Relaxed structures from a DFT study of one Cu atom on free-standing monolayer h-BN with a single N vacancy

They can include metastable forms and reference structures, such as a clean host or a free molecule. Learned potentials proposed many of the starting structures, and made any amorphous part.

A slab (B36CuN35), relaxed in r2SCAN+rVV10:
72
Lattice="14.9964 0 0 -7.4982 12.9873 0 0 0 14" pbc="T T F"
N 7.497 0 6.111
B 1.174 0.552 6.125
B 3.742 0.703 6.105
B 6.244 0.719 6.093
N 1.177 2.054 6.13
N 3.723 2.142 6.091
N 6.232 2.164 6.094
B 2.446 2.82 6.104
B 4.975 2.878 6.087
B 7.481 2.892 6.122
N 2.475 4.284 6.112
N 4.983 4.324 6.088
N 7.483 4.338 6.106
B 1.238 5.025 6.137
B 3.729 5.034 6.099
B 6.233 5.059 6.089
B 8.734 5.062 6.12
N -3.75 6.494 6.11
N -1.243 6.479 6.136
N 1.255 6.477 6.118
N 3.751 6.492 6.102
N 6.245 6.509 6.084
N 8.74 6.508 6.09
B -2.491 7.202 6.105
B 0.009 7.202 6.117
B 2.503 7.212 6.109
B 5.003 7.24 6.096
B 7.493 7.239 6.082
B 9.998 7.219 6.089
N -2.482 8.644 6.075
N 0.016 8.648 6.098
N -4.99 8.662 6.08
N 2.516 8.662 6.116
N 5.025 8.701 6.108
N 7.504 8.692 6.085
B -3.728 9.363 6.073
B -1.232 9.369 6.081
B 1.265 9.378 6.115
B 3.765 9.402 6.133
B 8.76 9.394 6.101
B 6.279 9.458 6.099
N -6.214 10.838 6.13
N -3.714 10.802 6.072
N -1.229 10.814 6.075
N 1.265 10.823 6.133
N 6.307 10.94 6.126
B -4.95 11.516 6.103
B -2.475 11.534 6.074
B 0.015 11.542 6.105
B 7.607 11.694 6.123
N -4.995 12.949 6.133
N -2.498 12.977 6.084
N 9.99 0.009 6.234
B 8.74 0.728 6.172
N 8.731 2.172 6.178
B 9.977 2.897 6.242
N -0.009 4.298 6.203
N 9.982 4.339 6.177
N 12.485 4.33 6.235
B -1.251 5.035 6.199
B 11.237 5.053 6.171
N 3.772 10.846 6.198
B 2.512 11.553 6.195
B -0.027 2.846 6.296
B 5.019 11.587 6.293
B 11.224 0.737 6.381
N 11.221 2.179 6.375
B 12.472 2.898 6.383
N 12.469 0.018 6.547
N 13.716 2.179 6.549
B 13.618 0.795 6.93
Cu -7.429 12.946 7.928

A slab (B36CuN35), relaxed in r2SCAN+rVV10:
72
Lattice="14.9964 0 0 -7.4982 12.9873 0 0 0 14" pbc="T T F"
B 1.158 0.543 6.129
B 3.725 0.693 6.147
N 1.162 2.045 6.113
N 3.707 2.132 6.109
N 6.215 2.154 6.141
B 2.43 2.81 6.094
B 4.959 2.868 6.112
N 2.458 4.274 6.086
N 4.967 4.314 6.093
N 7.466 4.328 6.144
B 1.222 5.015 6.109
B 3.712 5.024 6.081
B 6.217 5.049 6.107
N 1.238 6.467 6.094
N 3.734 6.482 6.074
N 6.228 6.499 6.09
N 8.723 6.498 6.136
B -0.008 7.192 6.121
B 2.487 7.202 6.082
B 4.986 7.23 6.079
B 7.476 7.228 6.107
B 9.981 7.21 6.146
N -2.499 8.634 6.143
N -0.001 8.639 6.122
N 2.499 8.652 6.093
N 5.008 8.691 6.083
N 7.488 8.681 6.103
N 9.99 8.652 6.146
B -3.745 9.353 6.147
B -1.249 9.359 6.138
B 1.248 9.368 6.12
B 3.749 9.392 6.106
B 6.262 9.447 6.09
B 8.743 9.384 6.142
N -3.731 10.792 6.15
N -1.246 10.804 6.146
N 6.291 10.929 6.11
B -2.492 11.524 6.15
B 7.59 11.682 6.126
B 6.227 0.709 6.151
B 8.723 0.718 6.204
N 8.714 2.162 6.214
B 7.464 2.882 6.164
N -0.025 4.287 6.176
N 9.965 4.329 6.212
N 12.469 4.32 6.24
B -1.268 5.025 6.194
B 11.221 5.044 6.202
B 8.717 5.052 6.162
N -1.259 6.469 6.151
N 11.229 6.484 6.161
B -2.508 7.193 6.152
N -6.231 10.828 6.165
N 1.249 10.813 6.152
N 3.755 10.836 6.174
B -4.967 11.506 6.155
B -0.002 11.532 6.155
B 2.495 11.543 6.194
N -5.012 12.939 6.168
N -2.515 12.967 6.151
N -0.019 12.977 6.165
N 2.476 12.986 6.24
B -0.043 2.836 6.269
B 9.961 2.887 6.266
B 5.003 11.576 6.267
B 11.209 0.726 6.372
N 11.206 2.168 6.375
B 12.456 2.887 6.372
N 12.455 0.007 6.519
N 13.702 2.168 6.52
B 13.605 0.783 6.902
Cu -7.458 12.944 7.926

A slab (B36CuN35), relaxed in r2SCAN+rVV10:
72
Lattice="14.9964 0 0 -7.4982 12.9873 0 0 0 14" pbc="T T F"
Cu -0.018 0.057 6.074
B 7.48 11.391 7.098
N 6.233 10.784 7.481
N 8.728 10.784 7.48
N 7.48 8.621 7.625
B 6.233 9.345 7.628
B 8.728 9.345 7.628
B 7.48 7.183 7.736
B -5.064 11.533 7.732
B 5.028 11.533 7.733
N -1.237 2.178 7.835
N 1.201 2.178 7.833
B -0.018 2.934 7.845
B 6.227 5.023 7.838
B 8.733 5.023 7.839
N 3.731 6.483 7.841
N 6.229 6.466 7.788
N 8.732 6.466 7.788
N 11.23 6.483 7.841
B 4.983 7.196 7.799
B 9.978 7.196 7.799
N 4.985 8.639 7.762
N 9.975 8.639 7.761
B -3.781 9.378 7.807
B 3.745 9.378 7.808
N -3.799 10.822 7.825
N 3.763 10.822 7.827
B 1.048 0.732 7.873
B 3.648 0.7 7.907
B 6.207 0.704 7.92
B 8.754 0.704 7.921
B 11.313 0.7 7.909
B 13.912 0.732 7.873
N 3.699 2.145 7.894
N 6.219 2.145 7.908
N 8.742 2.145 7.909
N 11.262 2.145 7.896
B 2.462 2.88 7.856
B 4.963 2.861 7.891
B 7.48 2.86 7.894
B 9.998 2.861 7.892
B 12.498 2.88 7.858
N 2.473 4.326 7.854
N 4.972 4.306 7.863
N 7.48 4.303 7.857
N 9.989 4.306 7.864
N 12.487 4.326 7.855
N -0.018 4.361 7.851
B 3.727 5.039 7.854
B 11.233 5.039 7.855
B -1.271 5.068 7.855
B 1.235 5.068 7.854
N -1.271 6.507 7.86
N 1.235 6.507 7.86
B -2.523 7.22 7.851
B -0.018 7.227 7.867
B 2.488 7.22 7.851
N -2.526 8.663 7.852
N -0.018 8.668 7.883
N 2.49 8.663 7.852
B -1.274 9.385 7.883
B 1.238 9.385 7.884
N -1.28 10.827 7.908
N 1.244 10.827 7.909
B -2.545 11.539 7.893
B -0.018 11.54 7.92
B 2.509 11.539 7.894
N -5.147 12.972 7.888
N -2.568 12.98 7.915
N -0.018 12.981 7.926
N 2.532 12.98 7.916
N 5.112 12.972 7.889

A slab (B36CuN35), relaxed in r2SCAN+rVV10:
72
Lattice="14.9964 0 0 -7.4982 12.9873 0 0 0 14" pbc="T T F"
Cu 7.438 12.956 6.073
B 1.373 0.793 7.098
N 2.523 0.016 7.48
N 1.276 2.177 7.479
B 3.769 0.736 7.629
N 3.772 2.178 7.627
B 2.522 2.897 7.627
B 0.025 2.845 7.732
B 5.017 2.897 7.739
B -5.022 11.586 7.733
N 5.004 0.008 7.764
N 7.498 -0.001 7.848
B 6.254 0.728 7.805
N 6.264 2.172 7.795
B 7.514 2.891 7.847
N 0.007 4.297 7.823
N 2.509 4.33 7.759
N 5.012 4.339 7.791
B 1.249 5.035 7.804
B 3.757 5.053 7.798
B 6.261 5.062 7.843
N 1.24 6.479 7.846
N 3.748 6.494 7.839
B 2.489 7.202 7.847
N -3.774 10.845 7.826
N 6.212 10.837 7.841
B -2.514 11.552 7.809
N 4.993 12.948 7.842
B 13.821 0.551 7.879
B 8.75 0.718 7.863
B 11.253 0.702 7.866
N -1.18 2.053 7.894
N 11.271 2.141 7.903
N 8.763 2.163 7.874
B 12.548 2.819 7.913
B 10.019 2.877 7.9
N 7.512 4.337 7.865
N 10.011 4.323 7.915
N 12.519 4.284 7.917
B -1.241 5.024 7.892
B 11.265 5.034 7.923
B 8.761 5.058 7.9
N -1.257 6.476 7.904
N 6.254 6.508 7.867
N 8.75 6.508 7.913
N 11.243 6.492 7.927
B -2.506 7.212 7.917
B -0.011 7.202 7.878
B 4.997 7.219 7.856
B 7.501 7.238 7.896
B 9.992 7.24 7.922
N -0.018 8.648 7.879
N 2.48 8.644 7.859
N -2.519 8.661 7.906
N 4.987 8.661 7.857
N 7.489 8.691 7.899
N 9.969 8.701 7.916
B -3.768 9.401 7.893
B -1.267 9.377 7.881
B 1.23 9.369 7.866
B 3.726 9.363 7.857
B 6.234 9.394 7.862
B 8.715 9.457 7.91
N -1.268 10.823 7.852
N 1.227 10.813 7.863
N 3.712 10.801 7.858
N -6.311 10.939 7.89
B -0.017 11.542 7.854
B 2.473 11.533 7.861
B 4.948 11.515 7.854
B 7.387 11.693 7.876
N 2.496 12.976 7.863
